Relaxed structures: amorphous Si74B15La11 oxynitride with 8% N

A learned potential made each cell by melting and quenching, and DFT then relaxed it at 0 K.

A cell of the glass, with its volume free (B5La4N5O58Si26), relaxed in r2SCAN+rVV10:
98
Lattice="11.0473 0 0 0 11.0473 0 0 0 11.0473" pbc="T T T"
Si 2.203 2.427 0.053
O 8.891 4.485 0.207
O 0.779 5.192 0.195
N 8.278 7.045 0.227
O 3.117 1.157 0.427
Si 7.89 3.2 0.353
Si 1.786 8.591 0.377
O 8.659 1.841 0.666
N 3.357 9.083 0.701
B 5.535 6.403 0.815
O 9.384 10.384 0.772
O 5.507 1.24 1.089
O 4.325 5.813 1.083
O 6.678 9.097 1.062
O 1.403 2.971 1.357
Si 9.157 0.672 1.641
O 6.817 3.414 1.574
Si 0.849 4.447 1.592
B 7.885 6.574 1.564
O 1.142 7.842 1.677
O 6.527 6.298 1.773
Si 5.628 2.471 2.231
O 10.547 1.209 2.261
Si 3.909 4.904 2.364
O 2.093 5.344 2.44
La 5.019 9.981 2.351
N 4.199 3.301 2.541
O 10.593 4.57 2.496
O 8.741 6.431 2.594
O 8.121 0.418 2.875
Si 1.483 6.975 2.953
O 6.163 1.582 3.52
Si 9.901 5.731 3.467
O 0.128 6.729 3.734
Si 10.934 1.298 3.827
O 4.282 5.59 3.786
O 2.662 7.575 3.83
O 3.362 10.47 3.837
O 0.714 10.978 4.113
Si 7.793 1.448 4.162
O 0.683 2.585 4.345
O 9.473 1.388 4.646
O 5.054 8.018 4.646
Si 3.867 6.884 4.699
O 7.659 3.044 4.786
Si 2.154 10.741 4.809
O 9.43 5.196 4.862
La 3.055 3.343 5.124
O 2.494 1.064 5.804
O 6.842 9.537 5.755
O 7.234 1.022 5.872
O 5.121 2.895 5.988
La 10.07 3.462 6.042
Si 6.668 2.744 6.065
O 3.466 6.309 6.111
Si 5.763 8.356 6.111
O 1.322 4.415 6.213
O 1.855 9.878 6.199
O 6.181 7.055 6.904
Si 7.066 10.711 6.856
O 4.631 9.066 7.075
Si 2.076 0.158 7.153
O 7.388 3.373 7.379
O 5.844 0.017 7.808
Si 1.405 4.157 7.809
O 8.349 10.296 7.766
O 0.767 0.761 7.875
O 2.868 3.35 7.948
O 3.249 0.026 8.196
O 11.042 3.501 8.172
La 4.294 6.692 8.24
Si 4.578 10.132 8.429
O 1.67 5.521 8.704
Si 6.83 4.113 8.786
N 5.211 4.515 8.801
B 8.41 9.464 8.863
O 7.822 5.398 9.034
B 0.461 1.17 9.166
Si 4.028 3.403 9.154
O 3.819 8.772 9.291
O 7.278 8.864 9.386
O 4.716 1.977 9.519
O 9.614 9.231 9.476
O 10.251 6.216 9.556
O 10.417 0.628 9.778
O 1.277 1.964 9.888
Si 0.772 6.126 9.926
O 7.192 3.035 9.96
Si 8.838 5.796 10.246
O 1.574 7.481 10.231
N 4.889 10.491 10.2
O 3.109 3.662 10.517
B 4.004 9.403 10.538
Si 10.341 10.237 10.516
O 5.704 7.121 10.696
Si 4.597 0.978 10.777
Si 7.04 8.174 10.861
O 0.767 9.782 10.966

A cell of the glass, with its volume free (B5La4N5O58Si26), relaxed in r2SCAN+rVV10:
98
Lattice="10.9871 0 0 0 10.9871 0 0 0 10.9871" pbc="T T T"
O 2.526 2.178 0.003
Si 0.622 5.429 0.016
Si 5.643 9.545 0.389
O 2.009 10.01 0.42
O 4.29 10.437 0.372
Si 0.402 10.074 0.615
O 0.033 0.675 0.715
Si 9.714 1.63 0.843
B 3.078 10.666 0.926
B 7.366 0.466 0.977
O 5.352 8.114 1.036
O 9.836 3.127 1.316
O 6.676 10.358 1.355
O 1 5.236 1.549
O 8.541 0.768 1.583
Si 2.826 2.371 1.555
O 4.078 3.378 1.583
O 5.628 5.632 1.631
O 6.818 3.401 1.8
La 8.463 4.914 1.863
O 0.045 9.317 2.018
N 2.925 0.661 2.082
Si 5.421 4.095 2.143
Si 5.65 7.136 2.308
N 1.486 2.75 2.589
O 7.249 7.335 2.73
Si 0.938 4.368 2.954
Si 1.357 1.169 3.294
O 10.878 0.471 3.374
O 10.369 4.494 3.539
Si 10.477 9.837 3.487
O 9.387 6.84 3.64
N 4.63 7.296 3.603
O 8.928 9.42 3.582
Si 3.743 0.438 3.719
O 4.903 1.574 3.802
O 5.173 4.205 3.758
O 4.374 9.976 3.893
O 1.835 5.09 4.023
Si 8.11 8.046 4.047
N 2.336 0.772 4.562
Si 9.683 5.581 4.607
Si 4.953 8.611 4.588
Si 5.05 2.869 4.777
O 8.174 4.919 4.804
O 0.236 9.291 4.854
N 6.605 8.712 4.953
La 3.599 5.72 5.18
O 6.495 2.883 5.468
O 3.739 3.296 5.577
O 8.492 7.767 5.731
Si 7.716 3.808 5.939
O 10.582 5.776 5.904
O 4.042 8.287 5.983
B 7.302 8.339 6.144
O 8.985 2.93 6.244
Si 0.491 9.871 6.367
O 0.054 0.415 6.498
O 4.644 1.039 6.657
La 2.405 1.732 6.738
O 2.09 9.86 6.725
O 0.676 3.533 6.963
Si 0.23 5.036 7.193
O 7.206 4.629 7.272
O 4.34 5.378 7.293
Si 3.369 9.035 7.274
B 5.184 0.135 7.441
O 6.948 8.494 7.473
O 10.798 8.995 7.591
O 1.463 5.997 7.692
O 6.508 0.113 7.881
La 9.954 1.854 7.857
O 4.419 10.043 7.948
O 10.03 5.07 8.347
O 2.849 8.045 8.44
Si 7.057 9.711 8.527
O 3.112 3.346 8.702
Si 4.101 4.678 8.677
Si 6.962 4.245 8.809
O 8.663 10.039 8.774
O 1.105 1.702 8.898
Si 9.91 8.99 8.942
O 7.527 2.726 9.032
Si 2.221 6.674 8.981
O 9.268 7.517 9.159
O 5.479 4.226 9.39
Si 9.269 5.95 9.456
Si 1.886 2.841 9.682
O 7.806 5.306 9.737
O 3.353 5.738 9.659
O 6.344 9.343 9.929
B 7.792 1.882 10.075
O 0.981 4.114 10.132
O 1.156 6.767 10.224
O 9.155 1.694 10.251
O 10.702 9.426 10.288
O 6.913 1.203 10.844
O 9.975 5.681 10.926

A cell of the glass, with its volume free (B5La4N5O58Si26), relaxed in r2SCAN+rVV10:
98
Lattice="11.0665 0 0 0 11.0665 0 0 0 11.0665" pbc="T T T"
O 2.192 0.249 0.162
O 2.725 8.71 0.168
O 10.78 1.063 0.297
O 2.253 5.146 0.25
O 5.332 9.251 0.604
O 9.428 2.863 0.728
N 9.88 7.048 0.717
La 8.361 4.995 0.917
Si 3.671 5.655 0.865
O 0.318 9.424 0.851
O 4.61 4.369 1.122
Si 4.678 2.752 1.233
Si 8.259 10.907 1.253
O 8.826 9.412 1.387
Si 10.201 8.498 1.47
Si 2.313 0.858 1.714
Si 10.559 1.969 1.741
O 3.263 2.168 1.758
B 5.918 9.535 1.831
N 6.642 10.814 1.953
O 3.368 6.502 2.201
O 5.883 2.393 2.311
O 9.297 0.783 2.36
O 0.918 1.412 2.353
O 2.846 10.649 2.507
O 7.354 5.406 2.807
O 5.807 8.608 2.829
O 10.384 3.194 2.934
O 10.621 8.393 3.035
Si 6.194 0.999 3.075
Si 3.575 6.169 3.782
O 4.901 0.649 4.005
Si 9.013 0.679 4.036
O 4.947 5.334 3.961
O 7.484 1.171 4.051
Si 6.523 5.632 4.13
B 6.377 8.426 4.097
O 2.337 5.2 4.18
Si 10.516 9.162 4.437
La 3.148 9.615 4.438
O 9.24 10.21 4.412
O 3.401 2.822 4.573
Si 10.557 3.107 4.559
O 6.715 7.222 4.58
O 3.612 7.49 4.653
O 10.103 1.538 4.846
O 6.518 9.548 4.89
O 0.779 9.891 4.967
Si 4.144 1.547 5.184
O 0.937 3.325 5.223
Si 2.43 3.961 5.198
O 9.511 4.076 5.328
O 6.984 4.694 5.358
O 10.043 8.036 5.488
O 3.11 0.519 5.852
O 5.281 2.025 6.193
Si 8.123 3.905 6.166
O 7.86 2.295 6.25
Si 6.689 9.512 6.519
O 3.08 4.459 6.596
Si 6.604 1.642 7.035
Si 9.491 8.119 6.975
O 5.432 8.658 7.011
O 8.057 8.851 7.061
La 1.27 10.962 7.144
O 6.655 11.035 7.119
O 2.844 9.172 7.202
O 9.524 6.65 7.526
N 8.085 4.446 7.8
O 3.776 6.717 7.842
Si 4.047 8.305 7.792
O 1.098 1.966 7.923
O 10.817 4.348 7.908
Si 3.83 5.086 7.9
O 10.529 9.069 7.874
O 5.354 4.623 8.116
Si 9.498 5.23 8.279
N 6.532 2.218 8.584
Si 0.228 3.016 8.73
Si 6.699 3.915 8.79
B 0.148 8.739 9.037
O 2.936 4.572 9.14
O 9.87 2.28 9.173
O 4.483 8.847 9.319
O 1.021 9.74 9.451
O 0.014 7.571 9.671
La 5.962 0.411 9.908
O 9.655 5.643 9.864
O 0.97 3.603 10.079
B 2.052 4.437 10.158
O 7.007 4.391 10.285
B 10.225 6.791 10.469
Si 9.471 1.661 10.601
N 8.205 0.57 10.816
Si 4.233 8.328 10.841
O 4.973 1.989 10.938
O 4.457 6.739 10.975
Si 1.573 9.835 11.03

A cell of the glass, with its volume free (B6La3N5O58Si26), relaxed in r2SCAN+rVV10:
98
Lattice="11.1934 0 0 0 11.1934 0 0 0 11.1934" pbc="T T T"
O 1.322 8.18 0.091
Si 9.396 5.333 0.37
O 9.163 1.568 0.475
O 3.482 6.621 0.471
Si 5.054 9.722 0.525
O 3.694 4.253 0.571
O 4.88 0.152 0.865
O 7.871 5.324 0.974
B 3.16 5.402 1.083
Si 6.227 0.998 1.204
O 0.908 1.272 1.451
O 5.862 2.518 1.647
O 10.4 4.928 1.558
Si 0.986 8.551 1.649
O 5.237 8.884 1.813
O 11.148 9.734 1.851
O 2.319 5.352 2.169
La 9.896 0.282 2.257
O 2.491 8.744 2.294
O 7.079 0.226 2.378
O 0.407 7.221 2.365
Si 7.388 5.847 2.485
O 6.932 7.36 2.579
B 1.436 1.355 2.781
O 2.791 1.47 2.882
O 6.147 4.852 2.899
B 5.824 8.223 2.962
Si 5.91 3.289 3.118
Si 10.095 4.798 3.151
Si 1.347 6.185 3.183
O 8.703 5.588 3.437
B 3.993 1.586 3.469
O 9.923 3.242 3.486
O 4.804 0.483 3.609
O 4.727 7.475 3.56
Si 3.275 8.163 3.609
N 0.479 1.241 3.777
O 4.496 2.851 3.791
Si 6.22 10.897 3.796
O 0.254 5.257 3.933
O 6.3 9.321 3.882
O 7.158 2.71 3.964
O 2.272 7.015 4.232
O 3.392 9.497 4.516
Si 10.638 2.226 4.568
O 9.284 1.288 4.823
O 6.948 0.376 5.091
Si 7.77 1.775 5.137
O 11.037 3.036 5.89
Si 3.375 9.795 6.068
O 2.017 10.596 6.405
O 7.722 2.647 6.508
O 4.644 10.697 6.528
O 9.679 4.846 6.648
B 10.556 3.822 6.889
O 3.508 8.335 6.858
O 2.096 5.941 7.255
O 0.918 8.41 7.268
B 9.041 5.774 7.441
O 7.682 5.925 7.352
Si 0.961 10.068 7.541
Si 2.246 7.566 7.582
N 10.776 10.877 7.83
O 6.114 1.298 7.889
Si 5.387 11.073 7.897
Si 7.159 2.526 8.024
La 5.683 5.888 8.048
O 10.964 3.49 8.141
O 9.778 6.522 8.335
O 6.383 9.875 8.303
O 6.257 3.752 8.614
Si 2.401 5.506 8.838
O 3.695 4.528 8.881
O 1.994 10.002 8.874
O 4.293 0.18 9.079
O 8.347 2.2 9.073
N 2.797 7.156 9.192
Si 10.264 10.46 9.333
O 7.916 8.104 9.364
Si 9.467 7.563 9.546
O 10.403 8.845 9.611
Si 7.374 9.63 9.586
Si 11.178 3.861 9.674
O 1.146 5.01 9.723
N 8.603 10.793 9.781
Si 3.07 10.613 9.852
La 4.38 2.794 10.336
Si 8.327 1.199 10.369
O 0.675 2.601 10.406
O 9.78 4.313 10.355
O 11.122 0.009 10.566
O 2.489 0.775 10.612
Si 2.814 7.819 10.772
N 3.699 9.322 10.772
O 6.742 1.276 10.87
O 6.443 9.628 10.891
Si 0.939 1.154 11.038
O 9.618 6.811 10.962

A cell of the glass, with its volume free (B5La4N5O58Si26), relaxed in r2SCAN+rVV10:
98
Lattice="11.1061 0 0 0 11.1061 0 0 0 11.1061" pbc="T T T"
Si 7.538 8.321 0.049
O 4.876 6.857 0.444
O 2.727 5.303 0.619
O 0.808 7.739 0.623
O 0.598 3.601 0.657
O 8.08 7.047 0.838
Si 2.133 3.785 0.956
O 6.747 9.268 1.127
Si 10.391 4.413 1.193
O 5.185 11.031 1.292
Si 3.927 6.141 1.471
B 6.112 10.163 1.865
O 11.031 5.65 2.004
Si 0.223 7.273 2.041
O 9.565 3.386 2.137
O 4.75 4.917 2.111
O 2.194 10.868 2.251
O 2.611 3.395 2.445
Si 8.481 7.076 2.415
O 9.878 7.879 2.444
O 0.314 1.606 2.466
O 3.499 7.257 2.529
O 5.103 2.464 3.049
Si 4.08 3.753 2.993
O 8.343 5.607 3.031
Si 1.038 0.352 3.182
Si 10.169 2.338 3.198
O 7.477 8.019 3.229
O 1.115 7.664 3.33
O 6.24 10.234 3.258
O 9.128 1.117 3.551
La 3.939 0.128 3.659
O 10.874 10.56 3.812
Si 2.638 7.672 3.867
B 9.551 10.966 3.908
Si 7.296 9.278 4.164
O 7.091 3.679 4.381
O 8.641 10.095 4.442
Si 7.825 5.17 4.539
O 3.029 9.119 4.488
O 1.847 0.77 4.552
O 10.668 2.997 4.572
Si 5.637 3.074 4.568
N 4.226 4.081 4.651
O 1.555 4.29 4.85
O 6.483 6.136 4.816
O 2.825 6.465 4.908
B 0.556 3.529 5.342
O 5.488 1.729 5.419
Si 2.952 4.943 5.446
O 6.624 8.746 5.525
N 8.953 5.274 5.718
Si 6.317 7.183 6.025
La 1.689 10.35 6.359
O 4.767 7.199 6.475
O 3.596 0.513 6.74
O 0.582 3.225 6.681
Si 5.06 1.147 6.892
O 6.212 0.034 7.015
O 3.104 4.839 7.022
Si 8.221 5.415 7.183
O 7.27 6.786 7.264
O 7.134 4.172 7.447
O 2.592 8.591 7.433
Si 4.089 8.029 7.682
B 6.333 9.965 7.68
O 0.295 0.823 7.797
O 5.218 9.213 7.949
O 5.353 2.306 8
Si 0.508 2.449 8.042
O 7.59 9.763 8.214
O 9.187 5.488 8.498
Si 6.568 3.276 8.66
O 2.029 2.429 8.759
O 0.168 9.587 8.849
N 10.275 2.94 9.003
La 3.651 4.582 9.107
N 3.899 7.115 9.112
Si 10.993 0.001 9.218
B 9.135 2.016 9.239
O 7.827 2.426 9.265
O 0.599 5.344 9.311
Si 10.228 4.669 9.415
N 9.35 0.568 9.473
La 1.242 7.607 9.549
Si 8.01 10.547 9.573
O 5.729 4.107 9.73
O 6.531 7.879 9.989
O 3.813 0.638 10.087
Si 2.416 1.487 10.082
O 6.502 11.085 10.121
Si 4.93 7.789 10.241
O 1.069 0.583 10.268
O 4.428 9.311 10.614
O 8.613 9.377 10.557
Si 4.998 10.816 10.73
O 9.61 4.775 10.941
O 2.86 2.718 11.072

A cell of the glass, with its volume free (B5La4N5O58Si26), relaxed in r2SCAN+rVV10:
98
Lattice="11.3634 0 0 0 11.3634 0 0 0 11.3634" pbc="T T T"
Si 5.005 11.308 0.004
O 7.379 3.219 0.147
O 5.536 9.779 0.148
Si 6.903 8.897 0.257
Si 7.625 1.656 0.367
O 8.677 5.428 0.36
La 0.035 2.187 0.586
Si 0.772 9.882 0.941
O 8.077 9.884 0.853
Si 0.858 6.76 0.992
O 10.644 10.516 1.179
O 4.141 0.409 1.276
O 6.634 7.674 1.288
O 4.564 4.791 1.426
Si 3.623 6.141 1.446
O 0.935 8.337 1.397
Si 9.516 5.291 1.709
O 10.862 6.203 1.663
O 2.045 5.989 1.773
O 1.763 10.823 1.784
O 7.97 1.428 1.938
Si 9.3 9.857 1.909
O 9.929 3.762 2.128
O 4.215 7.328 2.344
Si 3.124 0.062 2.478
O 9.703 8.457 2.492
Si 5.796 7.506 2.67
N 0.513 2.28 2.999
O 8.833 5.829 3.098
O 6.136 11.342 3.094
Si 7.594 0.605 3.275
O 2.771 1.371 3.339
N 8.795 10.717 3.384
Si 10.736 3.365 3.546
O 6.289 6.204 3.47
O 6.03 8.817 3.536
O 3.802 10.331 3.464
B 1.755 2.236 3.685
La 10.967 7.366 4.001
Si 5.345 10.21 3.979
O 0.117 4.772 4.084
Si 7.605 5.665 4.192
B 8.947 9.823 4.431
O 1.629 7.836 4.522
O 7.546 1.46 4.648
O 7.421 4.126 4.588
O 2.65 5.69 4.628
O 9.693 2.893 4.68
O 2.041 3.112 4.759
B 2.746 7.106 4.844
Si 1.527 4.622 5.007
Si 8.166 2.859 5.307
O 3.852 7.619 5.378
N 9.191 8.995 5.398
O 8.018 6.576 5.462
O 5.644 10.372 5.529
O 10.392 6.894 6.441
Si 8.883 7.63 6.354
O 0.933 5.003 6.479
N 7.859 2.665 6.933
O 9.742 4.471 7.074
La 6.644 0.394 7.186
Si 10.94 5.521 7.189
La 4.371 8.813 7.196
O 4.184 11.349 7.515
O 8.344 7.865 7.826
Si 8.862 3.46 8.004
O 5.75 7.322 8.238
O 6.457 9.741 8.191
O 8.601 0.103 8.518
O 3.187 2.184 8.642
Si 6.964 8.268 8.646
O 1.763 0.002 8.72
Si 3.324 0.572 8.702
O 11.191 5.817 8.73
O 9.898 2.44 8.782
O 2.729 8.515 9.105
O 8.218 4.345 9.236
Si 9.561 0.969 9.389
O 1.949 4.444 9.427
B 0.856 11.086 9.68
O 11.05 0.39 9.857
Si 2.817 3.149 9.898
B 2.011 9.117 9.896
Si 0.621 5.185 9.986
O 4.04 0.087 10.093
O 7.402 8.297 10.223
O 4.27 3.734 10.355
N 1.166 9.951 10.605
Si 7.683 4.601 10.726
O 6.287 5.39 10.679
O 0.96 6.595 10.782
O 9.002 1.27 10.941
O 2.041 2.296 11.019
O 11.182 4.23 10.984
Si 4.801 5.018 11.139
O 6.332 0.872 11.191
O 3.841 6.368 11.177
